Relaxed surfaces of Ti3AlN (P4/mbm)

Miller indices refer to the conventional cell with roughly a = 5.7 Å, c = 4.2 Å. A slab's termination, or an adsorbate's site, needn't be the most stable one. Unless it was free, the lattice is the bulk crystal's, which may come from another functional.

A (001) slab (6 Al, 6 N and 18 Ti atoms), relaxed in r2SCAN with the first 16 atoms held:
30
Lattice="5.7295 0 0 0 5.7295 0 0 0 25.2556" pbc="T T F"
N 0 0 5.956
N 2.865 2.865 5.956
Ti 1.474 1.391 6.257
Ti 4.339 1.474 6.257
Ti 1.391 4.255 6.257
Ti 4.255 4.339 6.257
Ti 0 0 8.217
Al 2.865 0 8.162
Al 0 2.865 8.162
Ti 2.865 2.865 8.217
N 0 0 10.322
Ti 1.618 1.247 10.322
Ti 4.483 1.618 10.322
N 2.865 2.865 10.322
Ti 1.247 4.111 10.322
Ti 4.111 4.483 10.322
Ti 0 0 12.43
Al 2.865 0 12.447
Al 0 2.865 12.447
Ti 2.865 2.865 12.43
N 0 0 14.528
Ti 1.541 1.324 14.503
Ti 4.406 1.541 14.503
N 2.865 2.865 14.528
Ti 1.324 4.189 14.503
Ti 4.189 4.406 14.503
Ti 0 0 16.567
Al 2.865 0 16.573
Al 0 2.865 16.573
Ti 2.865 2.865 16.567

A (001) slab with H added as an adsorbate (12 Al, 1 H, 12 N and 36 Ti atoms), relaxed in r2SCAN with the first 28 atoms held:
61
Lattice="5.7295 5.7295 0 -5.7295 5.7295 0 0 0 25.2556" pbc="T T F"
Ti 0 0 6.191
Ti -2.865 2.865 6.191
Al 0 2.865 6.184
Ti 2.865 2.865 6.191
Al -2.865 5.729 6.184
Ti 0 5.729 6.191
Al 2.865 5.729 6.184
Al 0 8.594 6.184
N 0 0 8.228
N -2.865 2.865 8.228
N 2.865 2.865 8.228
N 0 5.729 8.228
Ti -1.323 1.542 8.258
Ti 1.323 4.188 8.258
Ti -1.542 4.407 8.258
Ti 4.188 4.407 8.258
Ti -4.188 7.052 8.258
Ti 1.542 7.052 8.258
Ti -1.323 7.271 8.258
Ti 1.323 9.917 8.258
Ti 0 0 10.322
Ti -2.865 2.865 10.322
Al 0 2.865 10.322
Ti 2.865 2.865 10.322
Al -2.865 5.729 10.322
Ti 0 5.729 10.322
Al 2.865 5.729 10.322
Al 0 8.594 10.322
Ti -1.258 1.606 12.421
Ti 1.259 4.124 12.421
Ti -1.6 4.465 12.424
N 0.001 5.733 12.429
Ti -4.129 6.995 12.424
N -2.861 8.595 12.429
N 2.862 8.595 12.429
N 0 11.457 12.429
Ti 4.122 4.474 12.456
Ti 1.609 6.987 12.456
Ti -1.262 7.332 12.458
Ti 1.263 9.857 12.458
Ti -0.003 0.053 14.544
Ti -2.812 2.862 14.544
Al 0.001 2.866 14.54
Ti 2.814 2.87 14.544
Ti 0.006 5.678 14.544
Al -2.863 5.731 14.58
Al 2.866 5.731 14.591
Al 0.001 8.595 14.575
Ti -1.371 1.494 16.527
Ti 1.374 4.238 16.527
Ti 4.247 4.35 16.472
Ti -1.489 4.357 16.527
Ti -4.238 7.105 16.527
Ti 1.485 7.112 16.472
Ti -1.382 7.213 16.462
Ti 1.384 9.979 16.462
N -0.003 5.747 16.804
N -2.847 8.592 16.804
N 2.85 8.6 16.804
N 0.006 11.444 16.804
H 0.002 2.866 17.246

A (001) slab with H added as an adsorbate (12 Al, 1 H, 12 N and 36 Ti atoms), relaxed in r2SCAN with the first 32 atoms held:
61
Lattice="5.7295 5.7295 0 -5.7295 5.7295 0 0 0 25.2556" pbc="T T F"
N 0 0 5.956
N -2.865 2.865 5.956
N 2.865 2.865 5.956
N 0 5.729 5.956
Ti -1.391 1.474 6.257
Ti -1.474 4.339 6.257
Ti 1.391 4.255 6.257
Ti 4.255 4.339 6.257
Ti -4.255 7.12 6.257
Ti 1.474 7.12 6.257
Ti -1.391 7.204 6.257
Ti 1.391 9.985 6.257
Ti 0 0 8.217
Ti -2.865 2.865 8.217
Al 0 2.865 8.162
Ti 2.865 2.865 8.217
Al -2.865 5.729 8.162
Ti 0 5.729 8.217
Al 2.865 5.729 8.162
Al 0 8.594 8.162
N 0 0 10.322
Ti -1.247 1.618 10.322
N -2.865 2.865 10.322
N 2.865 2.865 10.322
Ti 1.247 4.111 10.322
Ti -1.618 4.483 10.322
Ti 4.111 4.483 10.322
N 0 5.729 10.322
Ti -4.111 6.976 10.322
Ti 1.618 6.976 10.322
Ti -1.247 7.347 10.322
Ti 1.247 9.841 10.322
Ti -2.851 2.891 12.427
Al 0 2.865 12.446
Ti -0.027 5.716 12.427
Al 2.865 5.729 12.424
Ti -5.692 5.751 12.436
Ti -2.887 8.557 12.436
Al -0.001 8.595 12.446
Al -2.867 5.731 12.459
Ti 4.177 4.416 14.431
Ti -1.31 1.547 14.509
N -2.86 2.86 14.517
Ti 1.317 4.174 14.51
Ti -1.549 4.413 14.534
N -5.725 5.731 14.546
N 0.004 5.725 14.517
Ti 1.561 7.032 14.461
Ti -1.304 7.28 14.514
N -2.866 8.59 14.546
Ti 1.313 9.897 14.514
Ti -4.16 7.024 14.575
Al 2.836 5.757 16.527
Al 0.078 8.516 16.515
Al 0.057 2.808 16.579
Ti -2.773 2.877 16.563
Ti -0.013 5.637 16.563
Al -2.87 5.734 16.618
Ti -2.659 8.744 16.582
Ti -0.15 11.252 16.582
H -0.999 9.593 17.549

A (110) slab (6 Al, 6 N and 18 Ti atoms), relaxed in r2SCAN with the first 16 atoms held:
30
Lattice="4.2222 0 0 0 8.1027 0 0 0 25.0909" pbc="T T F"
N 0 0.018 6.203
N 0 4.033 6.203
Ti 0 6.077 6.266
Ti 2.111 4.053 6.51
Ti 2.111 8.101 6.51
Ti 0 2.026 6.67
Al 2.111 6.077 8.338
Al 2.111 2.026 8.368
Ti 0 4.282 8.385
Ti 0 7.872 8.385
Ti 0 2.026 10.151
N 0 0 10.414
Ti 2.111 0 10.414
N 0 4.051 10.414
Ti 2.111 4.051 10.414
Ti 0 6.077 10.676
Ti 0 0.222 12.449
Al 2.111 2.026 12.429
Ti 0 3.83 12.449
Al 2.111 6.077 12.456
Ti 0 6.077 14.278
Ti 2.111 0.017 14.423
Ti 2.111 4.035 14.423
N 0 0.001 14.483
N 0 4.05 14.483
Ti 0 2.026 14.65
Al 2.111 6.077 16.413
Al 2.111 2.026 16.471
Ti 0 4.174 16.473
Ti 0 7.98 16.473

A (110) slab with H added as an adsorbate (12 Al, 1 H, 12 N and 36 Ti atoms), relaxed in r2SCAN with the first 28 atoms held:
61
Lattice="-8.4444 0 0 -4.2222 -8.1027 0 0 0 25.0909" pbc="T T F"
Al -10.556 -6.077 6.124
Al -6.333 -6.077 6.124
Ti -8.444 -3.912 6.128
Ti -4.222 -3.912 6.128
Ti -8.444 -0.139 6.128
Ti -4.222 -0.139 6.128
Al -6.333 -2.026 6.187
Al -2.111 -2.026 6.187
Ti -8.444 -6.077 7.923
Ti -4.222 -6.077 7.923
N -8.444 -8.101 8.119
N -4.222 -8.101 8.119
N -8.444 -4.053 8.119
N -4.222 -4.053 8.119
Ti -10.556 -8.087 8.172
Ti -6.333 -8.087 8.172
Ti -10.556 -4.067 8.172
Ti -6.333 -4.067 8.172
Ti -8.444 -2.026 8.34
Ti -4.222 -2.026 8.34
Ti -8.444 -7.84 10.151
Ti -4.222 -7.84 10.151
Al -10.556 -6.077 10.151
Al -6.333 -6.077 10.151
Ti -8.444 -4.314 10.151
Ti -4.222 -4.314 10.151
Al -6.333 -2.026 10.151
Al -2.111 -2.026 10.151
Ti -8.446 -2.026 11.945
Ti -4.22 -2.026 11.945
N -8.446 -8.1 12.187
N -4.22 -8.1 12.187
N -8.443 -4.054 12.187
N -4.224 -4.054 12.187
Ti -6.333 -4.028 12.181
Ti -2.111 -4.04 12.172
Ti -6.333 -0.024 12.181
Ti -2.111 -0.011 12.172
Ti -8.444 -6.077 12.411
Ti -4.222 -6.077 12.411
Al -10.556 -6.075 14.222
Al -6.333 -6.079 14.222
Ti -8.446 -3.822 14.221
Ti -4.22 -3.822 14.221
Al -2.111 -2.026 14.182
Ti -8.446 -0.229 14.221
Ti -4.22 -0.229 14.221
Al -6.333 -2.026 14.266
Ti -8.444 -6.077 15.931
Ti -4.222 -6.077 15.931
Ti -10.556 -8.101 16.086
Ti -6.333 -4.053 16.086
Ti -2.111 -4.035 16.074
Ti -2.111 -0.016 16.074
Ti -8.422 -2.026 16.32
Ti -4.244 -2.026 16.32
N -8.453 -8.079 16.404
N -4.214 -8.079 16.404
N -8.436 -4.075 16.404
N -4.23 -4.075 16.404
H -2.111 -2.026 16.877

A (110) slab with H added as an adsorbate (12 Al, 1 H, 12 N and 36 Ti atoms), relaxed in r2SCAN with the first 32 atoms held:
61
Lattice="-8.4444 0 0 -4.2222 -8.1027 0 0 0 25.0909" pbc="T T F"
N -8.444 -8.084 6.203
N -4.222 -8.084 6.203
N -8.444 -4.07 6.203
N -4.222 -4.07 6.203
Ti -8.444 -2.026 6.266
Ti -4.222 -2.026 6.266
Ti -6.333 -4.049 6.51
Ti -2.111 -4.049 6.51
Ti -6.333 -0.002 6.51
Ti -2.111 -0.002 6.51
Ti -8.444 -6.077 6.67
Ti -4.222 -6.077 6.67
Al -6.333 -2.026 8.338
Al -2.111 -2.026 8.338
Al -10.556 -6.077 8.368
Al -6.333 -6.077 8.368
Ti -8.444 -3.821 8.385
Ti -4.222 -3.821 8.385
Ti -8.444 -0.23 8.385
Ti -4.222 -0.23 8.385
Ti -8.444 -6.077 10.151
Ti -4.222 -6.077 10.151
N -8.444 -4.051 10.414
Ti -6.333 -4.051 10.414
N -4.222 -4.051 10.414
Ti -2.111 -4.051 10.414
Ti -6.333 0 10.414
N -4.222 0 10.414
Ti -2.111 0 10.414
N 0 0 10.414
Ti -8.444 -2.026 10.676
Ti -4.222 -2.026 10.676
Ti -4.224 -7.869 12.435
Al -10.556 -6.076 12.42
Al -6.334 -6.078 12.42
Ti -8.446 -4.285 12.435
Al -6.334 -2.026 12.445
Ti -8.443 -7.86 12.46
Ti -4.221 -4.294 12.46
Al -2.109 -2.026 12.452
Ti -8.427 -2.026 14.242
Ti -4.232 -2.026 14.235
Ti -10.558 -8.065 14.419
Ti -6.335 -8.083 14.434
Ti -10.557 -4.071 14.434
Ti -6.336 -4.089 14.419
N -4.225 -8.097 14.458
N -8.448 -4.057 14.458
N -4.228 -4.052 14.504
N -4.228 0 14.504
Ti -8.436 -6.076 14.676
Ti -4.214 -6.078 14.676
Al -2.04 -2.026 16.322
Al -6.396 -2.026 16.351
Al -10.545 -6.083 16.481
Al -6.322 -6.071 16.481
Ti -8.424 -3.989 16.453
Ti -4.213 -3.692 16.472
Ti -4.213 -0.36 16.472
Ti -8.424 -0.063 16.453
H -3.608 -2.026 17.434
